Relaxed surfaces of CoFe2 (I4/mmm)

Miller indices refer to the conventional cell with roughly a = 2.8 Å, c = 8.5 Å. A slab's termination, or an adsorbate's site, needn't be the most stable one. Unless it was free, the lattice is the bulk crystal's, which may come from another functional.

A (110) slab (5 Co and 10 Fe atoms, net moment 36.2 μB), relaxed in RPBE:
15
Lattice="4.0579 0 0 -2.0289 4.3462 0 0 0 22.2557" pbc="T T F"
Fe 2.029 1.411 7.071
Fe 0 2.935 7.071
Co 0 0 7.168
Co 2.029 0 9.1
Fe 0 1.442 9.089
Fe 2.029 2.904 9.089
Co 0 0 11.128
Fe 2.029 1.431 11.128
Fe 0 2.915 11.128
Co 2.029 0 13.155
Fe 0 1.442 13.166
Fe 2.029 2.904 13.166
Co 0 0 15.087
Fe 2.029 1.411 15.185
Fe 0 2.935 15.185

A (110) slab with N added as an adsorbate (15 Co, 30 Fe and 1 N atoms, net moment 107 μB), relaxed in RPBE with the first 27 atoms held:
46
Lattice="-6.0868 4.3462 0 -6.0868 -4.3462 0 0 0 22.2557" pbc="T T F"
Fe -10.145 -1.411 5.821
Fe -6.087 -1.411 5.821
Fe -2.029 -1.411 5.821
Fe -10.145 1.411 5.821
Fe -6.087 1.411 5.821
Fe -2.029 1.411 5.821
Co -8.116 0 5.918
Co -4.058 0 5.918
Co 0 0 5.918
Fe -6.087 -2.904 7.839
Fe -8.116 -1.442 7.839
Fe -4.058 -1.442 7.839
Fe -8.116 1.442 7.839
Fe -4.058 1.442 7.839
Fe -6.087 2.904 7.839
Co -10.145 0 7.85
Co -6.087 0 7.85
Co -2.029 0 7.85
Fe -10.145 -1.431 9.878
Fe -6.087 -1.431 9.878
Fe -2.029 -1.431 9.878
Co -8.116 0 9.878
Co -4.058 0 9.878
Co 0 0 9.878
Fe -10.145 1.431 9.878
Fe -6.087 1.431 9.878
Fe -2.029 1.431 9.878
Fe -6.088 -2.913 11.927
Fe -8.119 -1.447 11.914
Fe -4.059 -1.44 11.906
Co -10.14 0 11.878
Co -6.088 0 11.897
Co -2.025 0 11.911
Fe -8.119 1.447 11.914
Fe -4.059 1.44 11.906
Fe -6.088 2.913 11.927
Co -8.085 0 13.835
Co -4.05 0 13.823
Fe -4.066 -2.904 13.95
Fe -6.074 -1.393 13.918
Fe -2.042 -1.425 13.93
Co -0.045 0 13.905
Fe -6.074 1.393 13.918
Fe -2.042 1.425 13.93
Fe -4.065 2.903 13.95
N -10.676 0 14.892

A (110) slab with N added as an adsorbate (15 Co, 30 Fe and 1 N atoms, net moment 107.5 μB), relaxed in RPBE with the first 27 atoms held:
46
Lattice="-6.0868 4.3462 0 -6.0868 -4.3462 0 0 0 22.2557" pbc="T T F"
Fe -10.145 -1.411 5.821
Fe -6.087 -1.411 5.821
Fe -2.029 -1.411 5.821
Fe -10.145 1.411 5.821
Fe -6.087 1.411 5.821
Fe -2.029 1.411 5.821
Co -8.116 0 5.918
Co -4.058 0 5.918
Co 0 0 5.918
Fe -6.087 -2.904 7.839
Fe -8.116 -1.442 7.839
Fe -4.058 -1.442 7.839
Fe -8.116 1.442 7.839
Fe -4.058 1.442 7.839
Fe -6.087 2.904 7.839
Co -10.145 0 7.85
Co -6.087 0 7.85
Co -2.029 0 7.85
Fe -10.145 -1.431 9.878
Fe -6.087 -1.431 9.878
Fe -2.029 -1.431 9.878
Co -8.116 0 9.878
Co -4.058 0 9.878
Co 0 0 9.878
Fe -10.145 1.431 9.878
Fe -6.087 1.431 9.878
Fe -2.029 1.431 9.878
Fe -6.088 -2.915 11.92
Fe -8.101 -1.426 11.93
Fe -4.076 -1.426 11.93
Co -10.16 -0.011 11.917
Co -6.088 0.035 11.882
Co -2.017 -0.011 11.918
Fe -8.144 1.444 11.903
Fe -4.032 1.443 11.903
Fe -6.088 2.872 11.882
Co -8.171 0.08 13.845
Co -4.012 0.079 13.845
Fe -10.06 -1.474 13.937
Fe -2.121 -1.474 13.938
Fe -6.09 1.449 13.924
Co -6.091 4.079 13.879
Fe -7.998 -2.935 13.972
Fe -4.184 -2.935 13.973
Fe -6.091 -1.149 13.957
N -6.091 -2.893 14.476

A (110) slab (15 Co and 30 Fe atoms, net moment 108.2 μB), relaxed in RPBE with the first 27 atoms held:
45
Lattice="-6.0868 4.3462 0 -6.0868 -4.3462 0 0 0 22.2557" pbc="T T F"
Fe -10.145 -1.411 5.821
Fe -6.087 -1.411 5.821
Fe -2.029 -1.411 5.821
Fe -10.145 1.411 5.821
Fe -6.087 1.411 5.821
Fe -2.029 1.411 5.821
Co -8.116 0 5.918
Co -4.058 0 5.918
Co 0 0 5.918
Fe -6.087 -2.904 7.839
Fe -8.116 -1.442 7.839
Fe -4.058 -1.442 7.839
Fe -8.116 1.442 7.839
Fe -4.058 1.442 7.839
Fe -6.087 2.904 7.839
Co -10.145 0 7.85
Co -6.087 0 7.85
Co -2.029 0 7.85
Fe -10.145 -1.431 9.878
Fe -6.087 -1.431 9.878
Fe -2.029 -1.431 9.878
Co -8.116 0 9.878
Co -4.058 0 9.878
Co 0 0 9.878
Fe -10.145 1.431 9.878
Fe -6.087 1.431 9.878
Fe -2.029 1.431 9.878
Fe -6.087 -2.905 11.912
Fe -8.115 -1.442 11.913
Fe -4.058 -1.442 11.913
Co -10.145 0 11.902
Co -6.087 0 11.902
Co -2.029 0 11.902
Fe -8.116 1.443 11.913
Fe -4.058 1.443 11.913
Fe -6.087 2.904 11.913
Co -6.087 -4.345 13.832
Co -8.115 -0.001 13.832
Co -4.059 -0.001 13.832
Fe -10.145 -1.411 13.931
Fe -6.087 -1.412 13.931
Fe -2.029 -1.411 13.931
Fe -10.144 1.411 13.931
Fe -6.087 1.411 13.932
Fe -2.029 1.411 13.931
